Relaxed structures from a DFT study of CH3 adsorbed on Al-terminated θ-CuAl2(001) precovered with 9.6 Cl per nm²

They can include metastable forms and reference structures, such as a clean host or a free molecule. Learned potentials proposed many of the starting structures, and made any amorphous part.

A slab (Al64Cl14Cu24), relaxed in rev-vdW-DF2 with the first 48 atoms held:
102
Lattice="12.0884 0 0 0 12.0884 0 0 0 22.5" pbc="T T F"
Al 3.979 0.957 6
Al 10.023 0.957 6
Al 0.957 2.065 6
Al 7.001 2.065 6
Al 5.088 3.979 6
Al 11.132 3.979 6
Al 2.065 5.088 6
Al 8.11 5.088 6
Al 3.979 7.001 6
Al 10.023 7.001 6
Al 0.957 8.11 6
Al 7.001 8.11 6
Al 5.088 10.023 6
Al 11.132 10.023 6
Al 2.065 11.132 6
Al 8.11 11.132 6
Cu 0 0 7.218
Cu 6.044 0 7.218
Cu 3.022 3.022 7.218
Cu 9.066 3.022 7.218
Cu 0 6.044 7.218
Cu 6.044 6.044 7.218
Cu 3.022 9.066 7.218
Cu 9.066 9.066 7.218
Al 2.065 0.957 8.435
Al 8.11 0.957 8.435
Al 5.088 2.065 8.435
Al 11.132 2.065 8.435
Al 0.957 3.979 8.435
Al 7.001 3.979 8.435
Al 3.979 5.088 8.435
Al 10.023 5.088 8.435
Al 2.065 7.001 8.435
Al 8.11 7.001 8.435
Al 5.088 8.11 8.435
Al 11.132 8.11 8.435
Al 0.957 10.023 8.435
Al 7.001 10.023 8.435
Al 3.979 11.132 8.435
Al 10.023 11.132 8.435
Cu 0 0 9.653
Cu 6.044 0 9.653
Cu 3.022 3.022 9.653
Cu 9.066 3.022 9.653
Cu 0 6.044 9.653
Cu 6.044 6.044 9.653
Cu 3.022 9.066 9.653
Cu 9.066 9.066 9.653
Al 5.17 9.941 10.738
Al 3.963 0.938 10.823
Al 0.963 2.059 10.78
Al 5.122 3.926 10.764
Al 11.156 3.956 10.84
Al 3.939 6.98 10.756
Al 11.181 9.988 10.764
Al 2.082 11.149 10.822
Al 8.131 11.171 10.755
Al 10.03 0.919 10.877
Al 7.031 1.97 10.926
Al 2.103 5.08 10.877
Al 8.127 5.087 10.897
Al 10.023 6.982 10.9
Al 1.05 8.081 10.922
Al 7.056 8.055 10.922
Cu 3.163 9.166 12.011
Cu 5.946 11.949 12.011
Cu 3.048 2.983 12.137
Cu 0.038 12.062 12.137
Cu 9.074 2.923 12.153
Cu 0.099 6.037 12.153
Cu 6.001 5.989 12.216
Cu 9.12 9.109 12.216
Al 10.026 5.083 13.097
Al 5.094 1.864 13.176
Al 11.199 2.066 13.168
Al 6.992 3.837 13.175
Al 0.958 3.911 13.168
Al 11.278 8.12 13.174
Al 1.159 10.019 13.177
Al 8.043 7.065 13.32
Al 4.669 7.753 13.265
Al 7.359 10.442 13.266
Al 1.731 1.29 13.417
Al 4.427 4.497 13.508
Al 10.613 10.682 13.508
Al 4.204 10.909 13.505
Al 8.604 1.87 14.308
Al 1.152 6.507 14.31
Cl 5.66 9.45 14.787
Cl 3.182 7.254 15.031
Cl 7.855 11.93 15.032
Cl 4.654 0.641 15.078
Cl 2.381 10.455 15.08
Cl 10.13 4.982 15.237
Cl 10.522 1.744 15.409
Cl 1.275 4.588 15.409
Cl 7.811 7.302 15.453
Cl 1.589 1.433 15.563
Cl 7.413 3.195 15.584
Cl 11.92 7.7 15.586
Cl 4.481 4.357 15.655
Cl 10.756 10.63 15.655

A slab (Al64Cl14Cu24), relaxed in rev-vdW-DF2 with the first 48 atoms held:
102
Lattice="12.0884 0 0 0 12.0884 0 0 0 22.5" pbc="T T F"
Al 3.979 0.957 6
Al 10.023 0.957 6
Al 0.957 2.065 6
Al 7.001 2.065 6
Al 5.088 3.979 6
Al 11.132 3.979 6
Al 2.065 5.088 6
Al 8.11 5.088 6
Al 3.979 7.001 6
Al 10.023 7.001 6
Al 0.957 8.11 6
Al 7.001 8.11 6
Al 5.088 10.023 6
Al 11.132 10.023 6
Al 2.065 11.132 6
Al 8.11 11.132 6
Cu 0 0 7.218
Cu 6.044 0 7.218
Cu 3.022 3.022 7.218
Cu 9.066 3.022 7.218
Cu 0 6.044 7.218
Cu 6.044 6.044 7.218
Cu 3.022 9.066 7.218
Cu 9.066 9.066 7.218
Al 2.065 0.957 8.435
Al 8.11 0.957 8.435
Al 5.088 2.065 8.435
Al 11.132 2.065 8.435
Al 0.957 3.979 8.435
Al 7.001 3.979 8.435
Al 3.979 5.088 8.435
Al 10.023 5.088 8.435
Al 2.065 7.001 8.435
Al 8.11 7.001 8.435
Al 5.088 8.11 8.435
Al 11.132 8.11 8.435
Al 0.957 10.023 8.435
Al 7.001 10.023 8.435
Al 3.979 11.132 8.435
Al 10.023 11.132 8.435
Cu 0 0 9.653
Cu 6.044 0 9.653
Cu 3.022 3.022 9.653
Cu 9.066 3.022 9.653
Cu 0 6.044 9.653
Cu 6.044 6.044 9.653
Cu 3.022 9.066 9.653
Cu 9.066 9.066 9.653
Al 6.9 2.152 10.733
Al 3.92 0.909 10.782
Al 0.975 1.999 10.838
Al 11.154 3.923 10.773
Al 2.123 5.126 10.798
Al 8.126 5.138 10.848
Al 4.005 7.011 10.833
Al 0.984 8.087 10.842
Al 5.096 9.983 10.821
Al 11.159 10.005 10.824
Al 5.043 4.021 10.926
Al 10.028 7.005 10.864
Al 7.032 8.1 10.913
Al 2.048 11.101 10.892
Al 8.125 11.134 10.874
Al 10.042 0.958 10.951
Cu 3.024 2.995 12.083
Cu 9.046 3.082 12.127
Cu 0.008 6.003 12.052
Cu 3.057 9.026 12.098
Cu 9.111 9.068 12.127
Cu 5.913 12.011 12.119
Cu 6.027 6.049 12.158
Cu 12.079 12.055 12.189
Al 7.973 0.997 12.909
Al 0.88 3.908 12.961
Al 11.246 8.059 13.177
Al 6.965 9.925 13.239
Al 1.047 9.982 13.234
Al 4.733 1.71 13.307
Al 7.194 4.216 13.332
Al 3.883 5.069 13.281
Al 1.951 7.041 13.335
Al 10.349 4.826 13.415
Al 4.895 7.905 13.39
Al 10.369 10.74 13.516
Al 1.55 1.36 13.594
Al 10.988 2.051 13.568
Al 7.878 7.265 13.62
Al 4.293 10.611 13.71
Cl 8.903 0.184 14.796
Cl 6.376 2.511 14.76
Cl 10.122 6.77 14.825
Cl 3.304 1.364 15.084
Cl 2.285 10.467 15.081
Cl 7.335 5.519 15.216
Cl 7.727 8.865 15.263
Cl 0.128 1.152 15.436
Cl 10.208 3.594 15.358
Cl 3.809 4.584 15.382
Cl 1.225 7.106 15.389
Cl 4.562 7.821 15.522
Cl 11.004 9.982 15.501
Cl 5.505 11.153 15.489

A slab (Al64Cl14Cu24), relaxed in rev-vdW-DF2 with the first 48 atoms held:
102
Lattice="12.0884 0 0 0 12.0884 0 0 0 22.5" pbc="T T F"
Al 3.979 0.957 6
Al 10.023 0.957 6
Al 0.957 2.065 6
Al 7.001 2.065 6
Al 5.088 3.979 6
Al 11.132 3.979 6
Al 2.065 5.088 6
Al 8.11 5.088 6
Al 3.979 7.001 6
Al 10.023 7.001 6
Al 0.957 8.11 6
Al 7.001 8.11 6
Al 5.088 10.023 6
Al 11.132 10.023 6
Al 2.065 11.132 6
Al 8.11 11.132 6
Cu 0 0 7.218
Cu 6.044 0 7.218
Cu 3.022 3.022 7.218
Cu 9.066 3.022 7.218
Cu 0 6.044 7.218
Cu 6.044 6.044 7.218
Cu 3.022 9.066 7.218
Cu 9.066 9.066 7.218
Al 2.065 0.957 8.435
Al 8.11 0.957 8.435
Al 5.088 2.065 8.435
Al 11.132 2.065 8.435
Al 0.957 3.979 8.435
Al 7.001 3.979 8.435
Al 3.979 5.088 8.435
Al 10.023 5.088 8.435
Al 2.065 7.001 8.435
Al 8.11 7.001 8.435
Al 5.088 8.11 8.435
Al 11.132 8.11 8.435
Al 0.957 10.023 8.435
Al 7.001 10.023 8.435
Al 3.979 11.132 8.435
Al 10.023 11.132 8.435
Cu 0 0 9.653
Cu 6.044 0 9.653
Cu 3.022 3.022 9.653
Cu 9.066 3.022 9.653
Cu 0 6.044 9.653
Cu 6.044 6.044 9.653
Cu 3.022 9.066 9.653
Cu 9.066 9.066 9.653
Al 6.936 2.125 10.742
Al 3.923 0.897 10.773
Al 0.954 2.037 10.832
Al 5.101 3.956 10.806
Al 11.159 3.957 10.809
Al 2.099 5.093 10.806
Al 8.131 5.142 10.85
Al 3.994 7.019 10.85
Al 0.956 8.123 10.789
Al 5.084 9.999 10.839
Al 11.148 10.027 10.826
Al 10.049 0.979 10.94
Al 10.027 6.998 10.873
Al 7.012 8.118 10.909
Al 2.047 11.11 10.886
Al 8.122 11.14 10.878
Cu 3.043 2.95 12.033
Cu 9.077 3.113 12.15
Cu 0.069 6.043 12.092
Cu 6.043 6.048 12.142
Cu 3.033 9.034 12.113
Cu 9.083 9.093 12.118
Cu 5.943 12.044 12.125
Cu 12.077 0.013 12.169
Al 8.032 1.004 12.892
Al 3.927 5.083 12.995
Al 1.037 4.015 13.128
Al 11.164 8.143 13.139
Al 1.002 10.077 13.236
Al 4.735 1.722 13.303
Al 7.219 4.245 13.34
Al 4.967 7.99 13.341
Al 6.965 9.962 13.283
Al 10.401 4.88 13.418
Al 11.073 2.132 13.524
Al 1.699 7.374 13.459
Al 10.288 10.861 13.456
Al 1.593 1.365 13.563
Al 7.892 7.313 13.614
Al 4.286 10.683 13.641
Cl 8.829 0.248 14.84
Cl 6.214 2.703 14.792
Cl 10.145 6.833 14.823
Cl 2.791 4.767 14.914
Cl 2.298 10.596 15.042
Cl 3.313 1.47 15.12
Cl 7.386 5.563 15.215
Cl 7.734 8.888 15.294
Cl 0.131 1.182 15.405
Cl 10.282 3.676 15.363
Cl 4.556 7.574 15.43
Cl 10.993 10.07 15.408
Cl 5.473 11.113 15.475
Cl 1.172 7.446 15.559

A slab (Al64CCl14Cu24H3), relaxed in rev-vdW-DF2 with the first 48 atoms held:
106
Lattice="12.0884 0 0 0 12.0884 0 0 0 25" pbc="T T F"
Al 3.979 0.957 6
Al 10.023 0.957 6
Al 0.957 2.065 6
Al 7.001 2.065 6
Al 5.088 3.979 6
Al 11.132 3.979 6
Al 2.065 5.088 6
Al 8.11 5.088 6
Al 3.979 7.001 6
Al 10.023 7.001 6
Al 0.957 8.11 6
Al 7.001 8.11 6
Al 5.088 10.023 6
Al 11.132 10.023 6
Al 2.065 11.132 6
Al 8.11 11.132 6
Cu 0 0 7.218
Cu 6.044 0 7.218
Cu 3.022 3.022 7.218
Cu 9.066 3.022 7.218
Cu 0 6.044 7.218
Cu 6.044 6.044 7.218
Cu 3.022 9.066 7.218
Cu 9.066 9.066 7.218
Al 2.065 0.957 8.435
Al 8.11 0.957 8.435
Al 5.088 2.065 8.435
Al 11.132 2.065 8.435
Al 0.957 3.979 8.435
Al 7.001 3.979 8.435
Al 3.979 5.088 8.435
Al 10.023 5.088 8.435
Al 2.065 7.001 8.435
Al 8.11 7.001 8.435
Al 5.088 8.11 8.435
Al 11.132 8.11 8.435
Al 0.957 10.023 8.435
Al 7.001 10.023 8.435
Al 3.979 11.132 8.435
Al 10.023 11.132 8.435
Cu 0 0 9.653
Cu 6.044 0 9.653
Cu 3.022 3.022 9.653
Cu 9.066 3.022 9.653
Cu 0 6.044 9.653
Cu 6.044 6.044 9.653
Cu 3.022 9.066 9.653
Cu 9.066 9.066 9.653
Al 5.116 3.848 10.674
Al 11.226 3.897 10.728
Al 3.941 6.954 10.738
Al 5.233 9.893 10.71
Al 3.954 0.939 10.826
Al 1.007 2.036 10.8
Al 8.129 5.135 10.823
Al 11.161 10.042 10.797
Al 2.115 11.132 10.799
Al 8.101 11.134 10.827
Al 10.012 0.922 10.923
Al 7.097 1.881 10.877
Al 2.093 5.077 10.874
Al 10.045 7.079 10.876
Al 1.044 8.118 10.879
Al 7.149 7.953 11.098
Cu 3.233 9.069 12.026
Cu 5.888 11.966 12.02
Cu 0.09 0.052 12.126
Cu 3.043 2.962 12.149
Cu 5.874 5.836 12.056
Cu 9.08 2.998 12.164
Cu 0.107 6.124 12.157
Cu 9.076 9.201 12.428
Al 6.835 3.678 12.839
Al 10.034 5.161 12.827
Al 11.372 8.311 13.075
Al 11.158 2.148 13.184
Al 0.936 3.997 13.165
Al 1.25 10.118 13.169
Al 5.021 1.741 13.364
Al 4.657 7.531 13.352
Al 4.351 10.695 13.43
Al 1.702 1.373 13.486
Al 4.394 4.463 13.505
Al 7.435 10.824 13.459
Al 10.674 10.88 13.563
Al 1.047 6.631 14.359
Al 8.324 7.992 14.409
Al 8.49 2.525 14.692
Cl 9.291 5.843 14.839
Cl 8.234 0.224 15.001
Cl 6.296 7.057 15.018
Cl 2.607 10.74 14.974
Cl 3.047 7.378 15.092
Cl 5.856 10.104 15.062
Cl 4.908 1.121 15.429
Cl 0.988 4.705 15.446
Cl 10.613 2.357 15.456
Cl 1.645 1.593 15.616
Cl 4.28 4.427 15.642
Cl 11.856 7.84 15.647
Cl 11.241 11.103 15.624
H 6.901 4.151 16.025
C 7.601 3.338 16.248
Cl 8.719 8.874 16.319
H 7.039 2.556 16.779
H 8.394 3.724 16.907

A slab (Al64CCl14Cu24H3), relaxed in rev-vdW-DF2 with the first 48 atoms held:
106
Lattice="12.0884 0 0 0 12.0884 0 0 0 25" pbc="T T F"
Al 3.979 0.957 6
Al 10.023 0.957 6
Al 0.957 2.065 6
Al 7.001 2.065 6
Al 5.088 3.979 6
Al 11.132 3.979 6
Al 2.065 5.088 6
Al 8.11 5.088 6
Al 3.979 7.001 6
Al 10.023 7.001 6
Al 0.957 8.11 6
Al 7.001 8.11 6
Al 5.088 10.023 6
Al 11.132 10.023 6
Al 2.065 11.132 6
Al 8.11 11.132 6
Cu 0 0 7.218
Cu 6.044 0 7.218
Cu 3.022 3.022 7.218
Cu 9.066 3.022 7.218
Cu 0 6.044 7.218
Cu 6.044 6.044 7.218
Cu 3.022 9.066 7.218
Cu 9.066 9.066 7.218
Al 2.065 0.957 8.435
Al 8.11 0.957 8.435
Al 5.088 2.065 8.435
Al 11.132 2.065 8.435
Al 0.957 3.979 8.435
Al 7.001 3.979 8.435
Al 3.979 5.088 8.435
Al 10.023 5.088 8.435
Al 2.065 7.001 8.435
Al 8.11 7.001 8.435
Al 5.088 8.11 8.435
Al 11.132 8.11 8.435
Al 0.957 10.023 8.435
Al 7.001 10.023 8.435
Al 3.979 11.132 8.435
Al 10.023 11.132 8.435
Cu 0 0 9.653
Cu 6.044 0 9.653
Cu 3.022 3.022 9.653
Cu 9.066 3.022 9.653
Cu 0 6.044 9.653
Cu 6.044 6.044 9.653
Cu 3.022 9.066 9.653
Cu 9.066 9.066 9.653
Al 5.118 3.849 10.687
Al 11.227 3.9 10.703
Al 5.254 9.892 10.707
Al 3.961 0.937 10.8
Al 0.997 2.035 10.79
Al 3.949 6.997 10.775
Al 1.053 8.135 10.825
Al 11.109 10.097 10.848
Al 8.107 11.141 10.818
Al 2.11 11.152 10.793
Al 10.008 0.913 10.903
Al 7.064 1.919 10.92
Al 2.103 5.105 10.871
Al 8.089 5.095 10.878
Al 10.015 7.024 10.858
Al 7.156 7.939 11.08
Cu 5.896 11.935 12.009
Cu 0.078 0.036 12.144
Cu 3.007 2.972 12.115
Cu 9.06 2.98 12.144
Cu 5.853 5.835 12.07
Cu 3.283 9.209 12.053
Cu 0.136 6.13 12.163
Cu 9.09 9.169 12.39
Al 10.08 5.117 12.841
Al 11.432 8.321 12.923
Al 6.866 3.774 13.046
Al 11.205 2.187 13.11
Al 5.041 1.834 13.182
Al 0.957 4.045 13.185
Al 1.294 10.125 13.207
Al 4.712 7.617 13.346
Al 7.373 10.675 13.417
Al 1.692 1.387 13.467
Al 4.315 4.479 13.477
Al 4.277 10.94 13.62
Al 10.716 10.799 13.674
Al 8.648 2.164 14.38
Al 8.441 7.957 14.406
Al 0.906 6.782 14.549
Cl 9.581 5.941 14.884
Cl 6.458 6.909 14.947
Cl 3.135 7.25 15.015
Cl 5.765 9.89 15.033
Cl 7.98 0.138 15.091
Cl 4.657 0.817 15.145
Cl 2.443 10.545 15.152
Cl 0.949 4.711 15.423
Cl 10.549 2.245 15.487
Cl 1.598 1.577 15.609
Cl 7.391 3.503 15.569
Cl 4.228 4.252 15.611
C 11.077 11.074 15.601
H 11.878 11.819 15.7
H 11.424 10.116 16.008
H 10.209 11.398 16.181
Cl 0.124 7.784 16.279
Cl 8.758 8.895 16.303

A slab (Al64CCl14Cu24H3), relaxed in rev-vdW-DF2 with the first 48 atoms held:
106
Lattice="12.0884 0 0 0 12.0884 0 0 0 25" pbc="T T F"
Al 3.979 0.957 6
Al 10.023 0.957 6
Al 0.957 2.065 6
Al 7.001 2.065 6
Al 5.088 3.979 6
Al 11.132 3.979 6
Al 2.065 5.088 6
Al 8.11 5.088 6
Al 3.979 7.001 6
Al 10.023 7.001 6
Al 0.957 8.11 6
Al 7.001 8.11 6
Al 5.088 10.023 6
Al 11.132 10.023 6
Al 2.065 11.132 6
Al 8.11 11.132 6
Cu 0 0 7.218
Cu 6.044 0 7.218
Cu 3.022 3.022 7.218
Cu 9.066 3.022 7.218
Cu 0 6.044 7.218
Cu 6.044 6.044 7.218
Cu 3.022 9.066 7.218
Cu 9.066 9.066 7.218
Al 2.065 0.957 8.435
Al 8.11 0.957 8.435
Al 5.088 2.065 8.435
Al 11.132 2.065 8.435
Al 0.957 3.979 8.435
Al 7.001 3.979 8.435
Al 3.979 5.088 8.435
Al 10.023 5.088 8.435
Al 2.065 7.001 8.435
Al 8.11 7.001 8.435
Al 5.088 8.11 8.435
Al 11.132 8.11 8.435
Al 0.957 10.023 8.435
Al 7.001 10.023 8.435
Al 3.979 11.132 8.435
Al 10.023 11.132 8.435
Cu 0 0 9.653
Cu 6.044 0 9.653
Cu 3.022 3.022 9.653
Cu 9.066 3.022 9.653
Cu 0 6.044 9.653
Cu 6.044 6.044 9.653
Cu 3.022 9.066 9.653
Cu 9.066 9.066 9.653
Al 5.121 3.842 10.682
Al 11.23 3.902 10.706
Al 5.258 9.888 10.707
Al 3.959 0.929 10.801
Al 0.995 2.036 10.785
Al 3.941 6.98 10.766
Al 11.17 10.027 10.788
Al 2.105 11.142 10.798
Al 8.108 11.129 10.822
Al 10.003 0.907 10.905
Al 7.069 1.913 10.917
Al 2.099 5.088 10.883
Al 8.103 5.106 10.865
Al 10.033 7.054 10.877
Al 1.076 8.123 10.899
Al 7.157 7.937 11.096
Cu 5.908 11.931 12.012
Cu 0.073 0.058 12.13
Cu 2.998 2.959 12.127
Cu 9.065 2.977 12.149
Cu 5.864 5.828 12.062
Cu 0.115 6.118 12.125
Cu 3.29 9.195 12.055
Cu 9.1 9.141 12.427
Al 10.068 5.128 12.825
Al 6.861 3.754 13.017
Al 11.215 2.224 13.126
Al 11.425 8.274 13.082
Al 5.035 1.82 13.187
Al 1.263 10.134 13.192
Al 0.993 4.062 13.266
Al 4.746 7.614 13.327
Al 7.404 10.695 13.43
Al 1.686 1.369 13.474
Al 4.324 4.473 13.461
Al 10.688 10.817 13.536
Al 4.308 10.912 13.616
Al 1.1 6.479 14.344
Al 8.648 2.179 14.405
Al 8.39 7.932 14.431
Cl 9.436 5.841 14.861
Cl 6.386 6.918 14.985
Cl 3.127 7.273 15.015
Cl 8.08 0.111 15.098
Cl 5.81 9.924 15.055
Cl 2.483 10.536 15.111
Cl 4.686 0.833 15.16
C 0.964 4.768 15.428
Cl 10.545 2.308 15.516
H 1.352 3.734 15.473
Cl 1.577 1.474 15.628
Cl 7.321 3.419 15.613
Cl 4.167 4.259 15.604
Cl 11.987 7.806 15.614
Cl 11.139 11.07 15.617
H 12 4.738 15.751
H 1.567 5.241 16.226
Cl 8.739 8.807 16.352

A slab (Al64CCl14Cu24H3), relaxed in rev-vdW-DF2 with the first 48 atoms held:
106
Lattice="12.0884 0 0 0 12.0884 0 0 0 25" pbc="T T F"
Al 3.979 0.957 6
Al 10.023 0.957 6
Al 0.957 2.065 6
Al 7.001 2.065 6
Al 5.088 3.979 6
Al 11.132 3.979 6
Al 2.065 5.088 6
Al 8.11 5.088 6
Al 3.979 7.001 6
Al 10.023 7.001 6
Al 0.957 8.11 6
Al 7.001 8.11 6
Al 5.088 10.023 6
Al 11.132 10.023 6
Al 2.065 11.132 6
Al 8.11 11.132 6
Cu 0 0 7.218
Cu 6.044 0 7.218
Cu 3.022 3.022 7.218
Cu 9.066 3.022 7.218
Cu 0 6.044 7.218
Cu 6.044 6.044 7.218
Cu 3.022 9.066 7.218
Cu 9.066 9.066 7.218
Al 2.065 0.957 8.435
Al 8.11 0.957 8.435
Al 5.088 2.065 8.435
Al 11.132 2.065 8.435
Al 0.957 3.979 8.435
Al 7.001 3.979 8.435
Al 3.979 5.088 8.435
Al 10.023 5.088 8.435
Al 2.065 7.001 8.435
Al 8.11 7.001 8.435
Al 5.088 8.11 8.435
Al 11.132 8.11 8.435
Al 0.957 10.023 8.435
Al 7.001 10.023 8.435
Al 3.979 11.132 8.435
Al 10.023 11.132 8.435
Cu 0 0 9.653
Cu 6.044 0 9.653
Cu 3.022 3.022 9.653
Cu 9.066 3.022 9.653
Cu 0 6.044 9.653
Cu 6.044 6.044 9.653
Cu 3.022 9.066 9.653
Cu 9.066 9.066 9.653
Al 5.088 3.864 10.715
Al 11.227 3.901 10.735
Al 3.945 6.957 10.743
Al 5.233 9.898 10.713
Al 3.956 0.942 10.824
Al 1.011 2.039 10.8
Al 8.098 5.115 10.833
Al 10.019 7.049 10.84
Al 1.056 8.106 10.847
Al 11.158 10.05 10.78
Al 2.12 11.136 10.804
Al 8.102 11.141 10.825
Al 10.015 0.922 10.925
Al 7.077 1.909 10.864
Al 2.091 5.08 10.878
Al 7.139 7.947 11.097
Cu 3.229 9.081 12.021
Cu 5.898 11.975 12.02
Cu 0.098 0.047 12.13
Cu 5.854 5.828 12.066
Cu 3.057 2.977 12.15
Cu 9.077 2.994 12.168
Cu 0.106 6.123 12.166
Cu 9.059 9.2 12.406
Al 10.018 5.173 12.82
Al 6.826 3.687 12.874
Al 11.386 8.331 12.945
Al 11.194 2.167 13.157
Al 0.966 4.023 13.173
Al 1.26 10.119 13.194
Al 4.668 7.541 13.344
Al 5.019 1.742 13.36
Al 4.341 10.713 13.419
Al 1.718 1.38 13.481
Al 7.431 10.813 13.459
Al 4.391 4.464 13.634
Al 10.672 10.855 13.557
Al 8.334 7.994 14.408
Al 0.92 6.723 14.459
Al 8.55 2.423 14.585
Cl 9.373 5.914 14.841
Cl 8.204 0.2 15.046
Cl 6.301 7.027 15.02
Cl 3.03 7.412 15.028
Cl 5.836 10.086 15.046
Cl 2.608 10.752 14.985
Cl 4.897 1.13 15.427
Cl 10.619 2.35 15.435
Cl 1.03 4.716 15.428
Cl 1.629 1.595 15.616
C 4.26 4.392 15.609
Cl 11.242 11.099 15.609
H 3.582 3.576 15.89
H 5.264 4.146 15.975
Cl 11.973 7.83 15.974
H 3.927 5.319 16.084
Cl 7.589 3.378 16.238
Cl 8.704 8.914 16.299

A slab (Al64CCl14Cu24H3), relaxed in rev-vdW-DF2 with the first 48 atoms held:
106
Lattice="12.0884 0 0 0 12.0884 0 0 0 25" pbc="T T F"
Al 3.979 0.957 6
Al 10.023 0.957 6
Al 0.957 2.065 6
Al 7.001 2.065 6
Al 5.088 3.979 6
Al 11.132 3.979 6
Al 2.065 5.088 6
Al 8.11 5.088 6
Al 3.979 7.001 6
Al 10.023 7.001 6
Al 0.957 8.11 6
Al 7.001 8.11 6
Al 5.088 10.023 6
Al 11.132 10.023 6
Al 2.065 11.132 6
Al 8.11 11.132 6
Cu 0 0 7.218
Cu 6.044 0 7.218
Cu 3.022 3.022 7.218
Cu 9.066 3.022 7.218
Cu 0 6.044 7.218
Cu 6.044 6.044 7.218
Cu 3.022 9.066 7.218
Cu 9.066 9.066 7.218
Al 2.065 0.957 8.435
Al 8.11 0.957 8.435
Al 5.088 2.065 8.435
Al 11.132 2.065 8.435
Al 0.957 3.979 8.435
Al 7.001 3.979 8.435
Al 3.979 5.088 8.435
Al 10.023 5.088 8.435
Al 2.065 7.001 8.435
Al 8.11 7.001 8.435
Al 5.088 8.11 8.435
Al 11.132 8.11 8.435
Al 0.957 10.023 8.435
Al 7.001 10.023 8.435
Al 3.979 11.132 8.435
Al 10.023 11.132 8.435
Cu 0 0 9.653
Cu 6.044 0 9.653
Cu 3.022 3.022 9.653
Cu 9.066 3.022 9.653
Cu 0 6.044 9.653
Cu 6.044 6.044 9.653
Cu 3.022 9.066 9.653
Cu 9.066 9.066 9.653
Al 11.202 3.888 10.729
Al 5.223 9.853 10.699
Al 11.273 9.989 10.683
Al 3.968 0.909 10.807
Al 0.982 2.026 10.789
Al 5.078 3.944 10.767
Al 8.086 5.103 10.848
Al 3.967 6.997 10.809
Al 2.087 11.153 10.797
Al 8.118 11.159 10.773
Al 10.011 0.918 10.874
Al 7.013 1.924 10.86
Al 2.106 5.098 10.905
Al 10.019 7.028 10.87
Al 1.111 8.039 10.926
Al 7.175 7.951 11.082
Cu 3.184 9.224 12.008
Cu 0.059 0.015 12.118
Cu 2.985 2.93 12.133
Cu 0.034 6.043 12.15
Cu 9.291 9.264 12.062
Cu 5.9 11.813 12.063
Cu 8.999 2.897 12.165
Cu 5.95 6.036 12.407
Al 9.956 5.072 12.845
Al 6.798 3.689 12.912
Al 11.343 8.246 13.042
Al 0.845 3.905 13.128
Al 4.992 1.742 13.226
Al 11.079 2.062 13.192
Al 1.194 10.066 13.181
Al 7.504 10.391 13.338
Al 4.419 7.736 13.409
Al 1.639 1.334 13.479
Al 4.294 4.44 13.514
Al 10.639 10.796 13.48
Al 4.195 10.806 13.648
Al 0.827 6.452 14.398
Al 8.355 2.098 14.512
Al 7.038 6.628 14.573
Cl 9.151 5.538 14.893
Cl 8.179 8.665 14.888
Cl 7.885 11.972 15
Cl 4.58 0.553 15.147
Cl 2.871 7.096 15.08
Cl 5.189 9.294 15.088
Cl 2.2 10.457 15.146
Cl 10.402 2.08 15.436
Cl 0.739 4.554 15.497
Cl 1.496 1.458 15.616
Cl 4.089 4.081 15.615
Cl 11.596 7.728 15.582
Cl 10.873 10.89 15.613
Cl 7.249 2.886 16.175
C 6.384 6.412 16.416
H 5.353 6.755 16.573
H 6.436 5.361 16.722
H 7.049 7.008 17.062

A slab (Al64Cl14Cu24), relaxed in rev-vdW-DF2 with the first 48 atoms held:
102
Lattice="12.0884 0 0 0 12.0884 0 0 0 25" pbc="T T F"
Al 3.979 0.957 6
Al 10.023 0.957 6
Al 0.957 2.065 6
Al 7.001 2.065 6
Al 5.088 3.979 6
Al 11.132 3.979 6
Al 2.065 5.088 6
Al 8.11 5.088 6
Al 3.979 7.001 6
Al 10.023 7.001 6
Al 0.957 8.11 6
Al 7.001 8.11 6
Al 5.088 10.023 6
Al 11.132 10.023 6
Al 2.065 11.132 6
Al 8.11 11.132 6
Cu 0 0 7.218
Cu 6.044 0 7.218
Cu 3.022 3.022 7.218
Cu 9.066 3.022 7.218
Cu 0 6.044 7.218
Cu 6.044 6.044 7.218
Cu 3.022 9.066 7.218
Cu 9.066 9.066 7.218
Al 2.065 0.957 8.435
Al 8.11 0.957 8.435
Al 5.088 2.065 8.435
Al 11.132 2.065 8.435
Al 0.957 3.979 8.435
Al 7.001 3.979 8.435
Al 3.979 5.088 8.435
Al 10.023 5.088 8.435
Al 2.065 7.001 8.435
Al 8.11 7.001 8.435
Al 5.088 8.11 8.435
Al 11.132 8.11 8.435
Al 0.957 10.023 8.435
Al 7.001 10.023 8.435
Al 3.979 11.132 8.435
Al 10.023 11.132 8.435
Cu 0 0 9.653
Cu 6.044 0 9.653
Cu 3.022 3.022 9.653
Cu 9.066 3.022 9.653
Cu 0 6.044 9.653
Cu 6.044 6.044 9.653
Cu 3.022 9.066 9.653
Cu 9.066 9.066 9.653
Al 11.241 3.868 10.639
Al 5.175 9.925 10.736
Al 3.948 0.943 10.821
Al 1.005 2.021 10.81
Al 6.986 1.972 10.83
Al 5.078 3.973 10.773
Al 3.974 7.004 10.792
Al 11.175 10.013 10.761
Al 2.083 11.155 10.815
Al 8.112 11.157 10.765
Al 10.015 0.902 10.87
Al 2.122 5.115 10.885
Al 8.134 5.096 10.874
Al 10.033 6.998 10.913
Al 1.042 8.104 10.891
Al 7.09 8.038 10.965
Cu 3.144 9.185 12.008
Cu 5.899 11.948 12.019
Cu 0.039 0.018 12.136
Cu 0.112 6.087 12.139
Cu 9.001 2.838 12.151
Cu 3.014 3.013 12.156
Cu 9.123 9.122 12.235
Cu 6.072 6.066 12.334
Al 10.17 4.89 12.84
Al 6.859 3.722 12.928
Al 0.876 3.942 13.14
Al 11.307 8.212 13.115
Al 5.001 1.822 13.236
Al 11.112 2.08 13.184
Al 1.162 10.071 13.189
Al 4.569 7.756 13.336
Al 7.364 10.512 13.303
Al 1.698 1.33 13.45
Al 4.411 4.53 13.526
Al 10.597 10.766 13.496
Al 4.131 10.938 13.522
Al 7.993 7.3 13.608
Al 1.025 6.533 14.346
Al 8.412 2.067 14.498
Cl 9.249 5.515 14.743
Cl 5.477 9.482 14.815
Cl 7.905 11.95 15.039
Cl 4.622 0.643 15.146
Cl 3.036 7.251 15.094
Cl 2.306 10.496 15.115
Cl 10.448 2.051 15.437
Cl 0.954 4.619 15.451
Cl 1.526 1.492 15.585
Cl 11.702 7.703 15.561
Cl 8.092 8.225 15.596
Cl 10.894 10.851 15.622
Cl 4.3 4.316 15.654
Cl 7.312 3.004 16.077
